Relaxed surfaces of MgNaLi5Te4 (Pmmn)

Miller indices refer to the conventional cell with roughly a = 9.4 Å, b = 9.4 Å, c = 6.7 Å. A slab's termination, or an adsorbate's site, needn't be the most stable one. Unless it was free, the lattice is the bulk crystal's, which may come from another functional.

A (201) slab (30 Li, 6 Mg, 6 Na and 24 Te atoms), relaxed in r2SCAN+rVV10:
66
Lattice="9.356 0 0 0 16.3158 0 0 0 24.6639" pbc="T T F"
Na 7.017 11.092 7.244
Li 2.339 2.577 7.596
Li 4.729 15.04 7.808
Li 9.305 15.04 7.808
Li 4.77 6.757 8.056
Li 9.264 6.757 8.056
Mg 7.017 2.788 8.288
Te 2.339 16.254 8.316
Te 0.074 3.91 8.436
Te 4.604 3.91 8.436
Te 2.339 8.113 8.414
Te 7.017 8.308 8.383
Te 7.017 0.078 8.462
Te 4.712 12.458 8.645
Te 9.322 12.458 8.645
Li 0.211 9.694 9.247
Li 4.467 9.694 9.247
Mg 2.339 13.639 9.463
Na 2.339 5.406 9.565
Li 7.017 13.665 9.629
Li 0.379 1.328 9.739
Li 4.299 1.328 9.739
Li 2.339 8.14 11.201
Mg 7.017 8.198 11.152
Li 4.752 4.179 11.345
Li 9.282 4.179 11.345
Na 7.017 0.18 11.471
Li 4.83 12.232 11.461
Li 9.204 12.232 11.461
Te 7.017 5.58 12.149
Te 4.716 9.429 12.155
Te 9.318 9.429 12.155
Te 2.339 13.669 12.235
Te 7.017 13.683 12.429
Te 0.038 1.608 12.509
Te 4.64 1.608 12.509
Te 2.339 5.456 12.514
Na 2.339 10.856 13.193
Li 0.152 15.12 13.203
Li 4.526 15.12 13.203
Li 0.074 6.858 13.319
Li 4.604 6.858 13.319
Mg 2.339 2.839 13.512
Li 7.017 2.897 13.463
Li 5.057 9.709 14.925
Li 8.977 9.709 14.925
Li 2.339 13.688 15.034
Na 7.017 5.631 15.099
Mg 7.017 13.714 15.201
Li 4.889 1.343 15.416
Li 9.145 1.343 15.416
Te 0.034 14.895 16.019
Te 4.644 14.895 16.019
Te 4.752 7.127 16.228
Te 9.282 7.127 16.228
Te 2.339 10.959 16.202
Te 2.339 2.729 16.281
Te 7.017 2.924 16.25
Te 7.017 11.098 16.348
Mg 2.339 8.249 16.376
Li 0.092 4.28 16.608
Li 4.586 4.28 16.608
Li 0.051 12.313 16.856
Li 4.627 12.313 16.856
Li 7.017 8.46 17.068
Na 2.339 16.261 17.42

A (021) slab (30 Li, 6 Mg, 6 Na and 24 Te atoms), relaxed in r2SCAN+rVV10:
66
Lattice="9.3644 0 0 0 16.311 0 0 0 24.6102" pbc="T T F"
Na 2.341 10.945 6.994
Li 4.764 14.864 7.732
Li 9.283 14.864 7.732
Li 7.023 2.54 7.875
Li 4.815 6.819 8.102
Li 9.231 6.819 8.102
Te 2.341 13.719 8.227
Te 2.341 5.642 8.282
Te 4.685 1.222 8.476
Te 9.362 1.222 8.476
Te 7.023 5.181 8.472
Te 0.112 9.558 8.505
Te 4.57 9.558 8.505
Mg 7.023 10.6 8.475
Te 7.023 13.329 8.563
Li 0.275 3.923 9.168
Li 4.407 3.923 9.168
Mg 2.341 0.027 9.329
Li 2.341 8.164 9.509
Li 0.38 12.252 9.621
Li 4.302 12.252 9.621
Na 7.023 16.114 9.611
Mg 7.023 5.222 11.247
Na 2.341 5.484 11.224
Li 4.728 9.377 11.316
Li 9.318 9.377 11.316
Li 4.817 1.323 11.417
Li 9.229 1.323 11.417
Li 7.023 13.397 11.501
Te 2.341 0.047 12.098
Te 7.023 7.856 12.238
Te 4.72 3.997 12.25
Te 9.327 3.997 12.25
Te 2.341 8.244 12.372
Te 0.038 12.103 12.36
Te 4.644 12.103 12.36
Te 7.023 16.053 12.512
Li 2.341 2.703 13.109
Li 0.135 14.777 13.194
Li 4.547 14.777 13.194
Li 0.046 6.723 13.294
Li 4.636 6.723 13.294
Na 7.023 10.616 13.387
Mg 2.341 10.878 13.363
Li 5.062 3.848 14.989
Li 8.984 3.848 14.989
Na 2.341 16.297 14.999
Li 7.023 7.936 15.102
Mg 7.023 16.072 15.282
Li 4.957 12.177 15.442
Li 9.09 12.177 15.442
Te 2.341 2.771 16.048
Mg 2.341 5.5 16.135
Te 4.794 6.542 16.105
Te 9.253 6.542 16.105
Te 2.341 10.919 16.138
Te 0.002 14.878 16.134
Te 4.68 14.878 16.134
Te 7.023 10.458 16.328
Te 7.023 2.381 16.383
Li 0.133 9.281 16.508
Li 4.549 9.281 16.508
Li 2.341 13.56 16.735
Li 0.081 1.236 16.878
Li 4.601 1.236 16.878
Na 7.023 5.155 17.616

A (101) slab (20 Li, 4 Mg, 4 Na and 16 Te atoms), relaxed in r2SCAN+rVV10:
44
Lattice="9.356 0 0 0 11.5031 0 0 0 25.6268" pbc="T T F"
Na 7.017 5.068 7.07
Te 7.017 2.076 7.406
Li 5.033 3.17 8.833
Li 9.001 3.17 8.833
Te 4.695 5.896 8.93
Te 9.339 5.896 8.93
Li 4.732 8.64 8.937
Li 9.302 8.64 8.937
Mg 7.017 0.937 9.871
Te 2.339 9.585 9.938
Mg 2.339 6.768 10.123
Te 7.017 9.653 10.085
Li 2.339 0.775 10.206
Li 7.017 6.739 10.216
Te 4.694 1.809 11.262
Te 9.34 1.809 11.262
Li 4.797 4.766 11.536
Li 9.237 4.766 11.536
Li 0.172 10.458 11.561
Li 4.506 10.458 11.561
Na 2.339 2.892 12.703
Te 2.339 5.856 12.744
Te 7.017 5.783 12.883
Na 7.017 8.747 12.924
Li 4.85 1.181 14.066
Li 9.184 1.181 14.066
Li 0.119 6.873 14.091
Li 4.559 6.873 14.091
Te 0.016 9.83 14.365
Te 4.662 9.83 14.365
Li 2.339 4.9 15.411
Li 7.017 10.864 15.421
Te 2.339 1.986 15.542
Mg 7.017 4.871 15.504
Te 7.017 2.054 15.688
Mg 2.339 10.703 15.756
Li 0.054 2.999 16.689
Li 4.624 2.999 16.689
Te 0.017 5.743 16.696
Te 4.661 5.743 16.696
Li 0.355 8.469 16.794
Li 4.323 8.469 16.794
Te 2.339 9.563 18.221
Na 2.339 6.571 18.557

A (111) slab (30 Li, 6 Mg, 6 Na and 24 Te atoms), relaxed in r2SCAN+rVV10:
66
Lattice="11.5031 0 0 3.8797 10.8218 0 0 0 26.9166" pbc="T T F"
Na 2.461 2.142 7.326
Te 10.211 4.462 7.408
Te 13.376 7.578 7.388
Li 10.671 7.14 7.497
Te 5.554 1.934 7.677
Li 8.235 2.617 7.73
Li 14.32 10.142 7.661
Te 5.602 9.966 7.797
Li 8.337 10.274 7.819
Mg 4.389 7.549 8.285
Li 12.582 5.198 8.526
Na 8.543 5.793 9.493
Te 9.631 8.699 9.68
Te 9.367 0.698 9.8
Li 10.567 3.262 9.842
Li 12.457 8.575 9.814
Mg 6.526 0.585 9.886
Li 4.696 3.415 9.901
Li 0.872 0.554 10.035
Te 5.64 6.05 10.096
Te 1.867 3.154 10.182
Li 6.81 8.72 10.181
Te 5.814 1.978 12.192
Te 9.546 4.695 12.231
Li 10.267 7.488 12.215
Li 2.98 1.752 12.346
Mg 12.325 4.59 12.345
Li 6.713 4.718 12.294
Te 13.184 7.247 12.306
Li 4.581 7.303 12.277
Te 5.642 10.04 12.345
Na 14.158 10.042 12.264
Li 8.612 2.09 12.437
Li 6.499 0.422 14.479
Li 0.628 0.761 14.57
Te 1.845 3.294 14.571
Li 2.906 6.031 14.64
Te 5.806 6.088 14.61
Li 12.278 8.617 14.622
Mg 6.665 8.744 14.572
Te 9.297 0.534 14.724
Na 4.832 3.292 14.653
Li 8.724 5.846 14.702
Te 9.444 8.64 14.686
Li 12.181 4.614 16.735
Te 5.62 10.18 16.735
Te 13.351 7.284 16.821
Li 2.736 1.958 16.882
Mg 8.585 1.928 17.031
Li 14.295 9.919 17.016
Te 5.744 1.814 17.116
Li 6.533 4.759 17.103
Li 8.424 10.072 17.075
Te 9.359 4.635 17.237
Na 10.447 7.541 17.423
Li 6.408 8.136 18.39
Mg 3.098 5.785 18.631
Li 10.654 3.06 19.098
Te 1.886 3.368 19.12
Te 9.557 0.578 19.239
Li 10.755 10.717 19.187
Li 4.67 3.192 19.256
Li 8.319 6.194 19.419
Te 5.615 5.756 19.529
Te 8.779 8.872 19.508
Na 1.147 0.37 19.591

A (111) slab (30 Li, 6 Mg, 6 Na and 24 Te atoms), relaxed in r2SCAN+rVV10:
66
Lattice="11.5031 0 0 3.8797 10.8218 0 0 0 26.8844" pbc="T T F"
Na 12.493 8.577 6.993
Te 9.793 0.517 7.392
Te 9.604 8.956 7.549
Te 1.815 3.245 7.604
Li 1.036 0.405 7.672
Te 5.617 5.832 7.718
Li 4.652 3.295 7.845
Li 2.95 5.684 7.899
Li 8.209 6.706 7.857
Mg 10.652 2.923 8.125
Li 7.156 0.339 8.261
Te 9.643 4.84 9.721
Li 10.607 7.612 9.7
Te 13.444 7.399 9.76
Li 8.497 9.967 9.775
Li 14.26 10.161 9.845
Li 6.766 4.524 9.914
Mg 4.754 7.267 9.932
Te 5.715 1.954 9.999
Na 2.75 1.86 10.069
Li 12.507 4.802 10.143
Te 5.625 9.915 10.074
Li 10.328 3.25 12.135
Mg 6.687 0.623 12.229
Te 9.46 0.595 12.227
Na 8.663 6.08 12.203
Li 12.524 8.482 12.221
Te 9.688 8.826 12.168
Li 4.602 3.488 12.292
Te 5.69 6.043 12.252
Li 0.779 0.517 12.351
Te 1.692 3.229 12.434
Li 6.803 8.787 12.416
Te 5.796 2.016 14.451
Li 6.709 4.728 14.533
Li 4.564 7.28 14.469
Li 2.885 1.757 14.592
Te 5.677 10.024 14.633
Li 8.663 1.996 14.75
Mg 12.304 4.622 14.656
Te 9.531 4.651 14.657
Te 13.182 7.241 14.716
Li 10.346 7.585 14.663
Na 14.207 9.987 14.682
Li 6.484 0.443 16.741
Na 4.737 3.385 16.816
Te 5.742 6.153 16.81
Te 1.772 3.291 16.885
Li 0.721 0.721 16.97
Li 8.61 5.906 17.039
Mg 6.613 8.8 16.953
Li 2.87 6.1 17.11
Te 9.426 8.668 17.124
Te 9.348 0.405 17.164
Li 12.263 8.455 17.184
Li 11.834 4.906 18.623
Mg 8.339 2.323 18.759
Li 2.835 1.95 19.039
Li 14.661 9.361 19.027
Li 8.417 10.384 18.985
Li 6.451 4.84 19.212
Te 5.751 10.235 19.166
Te 5.672 2 19.28
Te 13.266 7.111 19.336
Te 9.197 4.728 19.493
Na 10.377 7.49 19.891

A (100) slab (20 Li, 4 Mg, 4 Na and 16 Te atoms), relaxed in r2SCAN+rVV10 with the first 22 atoms held:
44
Lattice="6.6804 0 0 0 9.356 0 0 0 31.3544" pbc="T T F"
Li 5.026 4.818 12.092
Li 5.026 9.216 12.092
Te 3.319 7.017 12.208
Te 3.362 2.339 12.269
Li 1.654 0.14 12.385
Li 1.654 4.538 12.385
Te 6.458 0.029 14.58
Mg 4.904 2.339 14.58
Te 6.458 4.649 14.58
Na 1.535 7.017 14.58
Li 4.881 7.017 14.58
Li 1.654 0.14 16.774
Li 1.654 4.538 16.774
Te 3.362 2.339 16.891
Te 3.319 7.017 16.951
Li 5.026 4.818 17.068
Li 5.026 9.216 17.068
Li 1.799 2.339 19.262
Na 5.145 2.339 19.262
Te 0.222 4.707 19.262
Mg 1.776 7.017 19.262
Te 0.222 9.327 19.262
Te 3.183 7.017 7.447
Te 3.469 2.339 7.533
Li 1.891 0.11 7.623
Li 1.891 4.568 7.623
Li 4.785 4.878 8.053
Li 4.785 9.156 8.053
Li 1.875 2.339 9.832
Na 5.193 2.339 9.934
Te 0.233 4.722 9.899
Mg 1.831 7.017 9.852
Te 0.233 9.312 9.899
Li 5.006 4.86 21.418
Li 5.006 9.174 21.418
Te 3.361 2.339 21.658
Te 3.21 7.017 21.657
Li 1.632 0.09 21.78
Li 1.632 4.588 21.78
Mg 5.407 2.339 23.481
Li 5.201 7.017 23.46
Te 6.484 4.741 23.868
Te 6.484 9.293 23.868
Na 1.707 7.017 24.362

A (100) slab (20 Li, 4 Mg, 4 Na and 16 Te atoms), relaxed in r2SCAN+rVV10:
44
Lattice="6.6804 0 0 0 9.356 0 0 0 33.488" pbc="T T F"
Te 3.298 7.017 7.215
Li 5.246 5.533 8.009
Li 5.246 8.501 8.009
Na 5.099 2.339 9.543
Mg 1.949 7.017 9.554
Te 0.255 4.704 9.854
Te 0.255 9.33 9.854
Li 1.524 2.339 10.1
Li 5.065 4.847 11.946
Li 5.065 9.187 11.946
Te 3.423 2.339 12.031
Te 3.304 7.017 12.047
Li 1.7 0.085 12.277
Li 1.7 4.593 12.277
Te 6.458 0.029 14.432
Mg 4.927 2.339 14.391
Te 6.458 4.649 14.432
Na 1.524 7.017 14.43
Li 4.871 7.017 14.409
Li 1.657 0.145 16.604
Li 1.657 4.533 16.604
Te 3.372 2.339 16.686
Te 3.308 7.017 16.801
Li 5.023 4.823 16.884
Li 5.023 9.211 16.884
Li 1.809 2.339 19.079
Na 5.157 2.339 19.058
Te 0.223 4.707 19.056
Mg 1.754 7.017 19.097
Te 0.223 9.327 19.056
Li 4.981 4.763 21.211
Li 4.981 9.271 21.211
Te 3.377 2.339 21.441
Li 1.616 0.169 21.542
Li 1.616 4.509 21.542
Te 3.258 7.017 21.457
Li 5.156 7.017 23.388
Te 6.425 0.026 23.634
Te 6.425 4.652 23.634
Mg 4.731 2.339 23.934
Na 1.581 7.017 23.945
Li 1.434 0.855 25.479
Li 1.434 3.823 25.479
Te 3.383 2.339 26.273

A (201) slab (50 Li, 10 Mg, 10 Na and 40 Te atoms), relaxed in r2SCAN+rVV10 with the first 42 atoms held:
110
Lattice="9.356 0 0 0 16.3158 0 0 0 32.3324" pbc="T T F"
Te 7.017 13.676 12.369
Te 0.029 1.622 12.46
Te 4.649 1.622 12.46
Na 2.339 10.855 13.213
Li 0.14 15.141 13.18
Li 4.538 15.141 13.18
Mg 2.339 2.894 13.351
Li 7.017 2.913 13.365
Li 0.14 6.815 13.42
Li 4.538 6.815 13.42
Li 4.818 9.692 15.078
Li 9.216 9.692 15.078
Li 2.339 13.595 15.134
Mg 7.017 13.614 15.147
Li 4.818 1.366 15.319
Li 9.216 1.366 15.319
Na 7.017 5.653 15.285
Te 4.707 14.886 16.039
Te 9.327 14.886 16.039
Te 2.339 2.831 16.129
Te 7.017 2.831 16.203
Te 2.339 10.954 16.179
Te 7.017 11.024 16.153
Te 0.029 7.092 16.294
Te 4.649 7.092 16.294
Na 2.339 0.009 17.047
Li 0.14 4.296 17.014
Li 4.538 4.296 17.014
Mg 2.339 8.364 17.186
Li 7.017 8.383 17.199
Li 0.14 12.286 17.254
Li 4.538 12.286 17.254
Li 4.818 15.163 18.913
Li 9.216 15.163 18.913
Li 2.339 2.749 18.968
Mg 7.017 2.768 18.981
Na 7.017 11.124 19.119
Li 4.818 6.837 19.153
Li 9.216 6.837 19.153
Te 4.707 4.041 19.873
Te 9.327 4.041 19.873
Te 2.339 8.302 19.963
Na 7.017 11.033 7.301
Li 2.339 2.556 7.577
Li 4.715 14.993 7.805
Li 9.319 14.993 7.805
Li 4.771 6.77 8.04
Li 9.263 6.77 8.04
Mg 7.017 2.759 8.188
Te 2.339 16.233 8.326
Te 7.017 0.053 8.403
Te 0.061 3.9 8.396
Te 4.617 3.9 8.396
Te 2.339 8.125 8.39
Te 7.017 8.268 8.472
Te 4.699 12.423 8.67
Te 9.335 12.423 8.67
Li 0.209 9.657 9.318
Li 4.469 9.657 9.318
Na 2.339 5.402 9.473
Mg 2.339 13.62 9.508
Li 7.017 13.624 9.602
Li 0.362 1.326 9.685
Li 4.316 1.326 9.685
Li 2.339 8.14 11.196
Li 4.786 4.232 11.296
Li 9.248 4.232 11.296
Mg 7.017 8.187 11.252
Na 7.017 0.166 11.405
Li 4.834 12.179 11.488
Li 9.2 12.179 11.488
Te 4.702 9.392 12.215
Te 9.332 9.392 12.215
Te 7.017 5.568 12.296
Te 2.339 13.683 12.283
Te 2.339 5.468 12.401
Te 7.017 0.194 19.931
Te 2.339 0.094 20.036
Te 7.017 8.295 20.049
Te 0.024 12.586 20.117
Te 4.654 12.586 20.117
Li 0.156 9.799 20.844
Li 4.522 9.799 20.844
Na 2.339 5.497 20.927
Li 0.108 1.43 21.036
Li 4.57 1.43 21.036
Mg 2.339 13.791 21.081
Li 7.017 13.838 21.137
Li 5.04 4.336 22.648
Li 8.994 4.336 22.648
Li 2.339 8.354 22.73
Mg 7.017 8.358 22.824
Na 7.017 0.26 22.859
Li 4.887 12.321 23.014
Li 9.147 12.321 23.014
Te 0.021 9.555 23.662
Te 4.657 9.555 23.662
Te 4.739 1.763 23.936
Te 9.295 1.763 23.936
Te 2.339 5.609 23.93
Te 2.339 13.71 23.86
Te 7.017 13.853 23.943
Te 7.017 5.746 24.007
Mg 2.339 2.904 24.144
Li 0.093 15.208 24.292
Li 4.585 15.208 24.292
Li 0.037 6.985 24.527
Li 4.641 6.985 24.527
Li 7.017 3.106 24.756
Na 2.339 10.946 25.031

A (021) slab (50 Li, 10 Mg, 10 Na and 40 Te atoms), relaxed in r2SCAN+rVV10 with the first 40 atoms held:
110
Lattice="9.3644 0 0 0 16.311 0 0 0 32.274" pbc="T T F"
Te 7.023 7.851 12.409
Te 7.023 16.04 12.456
Li 0.147 14.77 13.14
Li 4.536 14.77 13.14
Li 2.341 2.71 13.189
Mg 2.341 10.846 13.202
Na 7.023 10.649 13.341
Li 0.147 6.775 13.368
Li 4.536 6.775 13.368
Li 4.829 3.853 15.074
Li 9.218 3.853 15.074
Na 2.341 16.29 15.102
Mg 7.023 16.092 15.24
Li 7.023 7.918 15.253
Li 4.829 12.168 15.303
Li 9.218 12.168 15.303
Te 2.341 2.776 16.033
Te 2.341 10.899 15.986
Te 0.03 6.638 16.149
Te 4.652 6.638 16.149
Te 4.713 14.828 16.125
Te 9.334 14.828 16.125
Te 7.023 2.379 16.241
Te 7.023 10.568 16.288
Mg 2.341 5.374 17.034
Li 0.147 9.298 16.972
Li 4.536 9.298 16.972
Li 2.341 13.549 17.021
Li 0.147 1.303 17.2
Li 4.536 1.303 17.2
Na 7.023 5.177 17.172
Na 2.341 10.817 18.934
Li 4.829 14.691 18.906
Li 9.218 14.691 18.906
Li 7.023 2.446 19.085
Li 4.829 6.696 19.134
Li 9.218 6.696 19.134
Mg 7.023 10.62 19.072
Te 2.341 5.427 19.818
Te 2.341 13.615 19.865
Na 2.341 10.965 6.984
Li 4.743 14.904 7.721
Li 9.304 14.904 7.721
Li 7.023 2.58 7.929
Li 4.81 6.804 8.086
Li 9.237 6.804 8.086
Te 2.341 13.732 8.244
Te 2.341 5.627 8.269
Mg 7.023 10.621 8.37
Te 0.012 1.248 8.496
Te 4.67 1.248 8.496
Te 0.097 9.559 8.463
Te 4.585 9.559 8.463
Te 7.023 13.347 8.503
Te 7.023 5.216 8.555
Li 0.262 3.945 9.243
Li 4.42 3.945 9.243
Mg 2.341 0.04 9.381
Li 2.341 8.151 9.44
Li 0.358 12.246 9.57
Li 4.324 12.246 9.57
Na 7.023 16.132 9.568
Na 2.341 5.465 11.22
Mg 7.023 5.237 11.346
Li 4.783 9.327 11.275
Li 9.263 9.327 11.275
Li 4.819 1.356 11.443
Li 9.227 1.356 11.443
Li 7.023 13.412 11.431
Te 2.341 0.047 12.156
Te 4.71 4.017 12.292
Te 9.336 4.017 12.292
Te 2.341 8.255 12.255
Te 0.027 12.106 12.316
Te 4.656 12.106 12.316
Te 0.028 1.139 19.982
Te 4.654 1.139 19.982
Te 4.709 9.36 19.958
Te 9.338 9.36 19.958
Te 7.023 13.212 20.019
Te 7.023 5.108 20.118
Li 0.137 3.799 20.831
Li 4.545 3.799 20.831
Li 2.341 8.055 20.843
Mg 2.341 16.23 20.928
Li 0.101 12.14 20.999
Li 4.581 12.14 20.999
Na 7.023 16.001 21.054
Na 2.341 5.335 22.706
Li 5.041 9.22 22.704
Li 9.006 9.22 22.704
Li 7.023 13.315 22.834
Mg 7.023 5.115 22.893
Li 4.944 1.211 23.031
Li 9.103 1.211 23.031
Te 2.341 16.251 23.719
Te 4.695 3.908 23.778
Te 9.352 3.908 23.778
Te 2.341 8.119 23.771
Te 4.779 11.908 23.811
Te 9.267 11.908 23.811
Mg 2.341 10.846 23.904
Te 7.023 7.734 24.03
Te 7.023 15.839 24.005
Li 0.128 14.663 24.188
Li 4.555 14.663 24.188
Li 2.341 2.576 24.345
Li 0.061 6.562 24.553
Li 4.622 6.562 24.553
Na 7.023 10.501 25.29
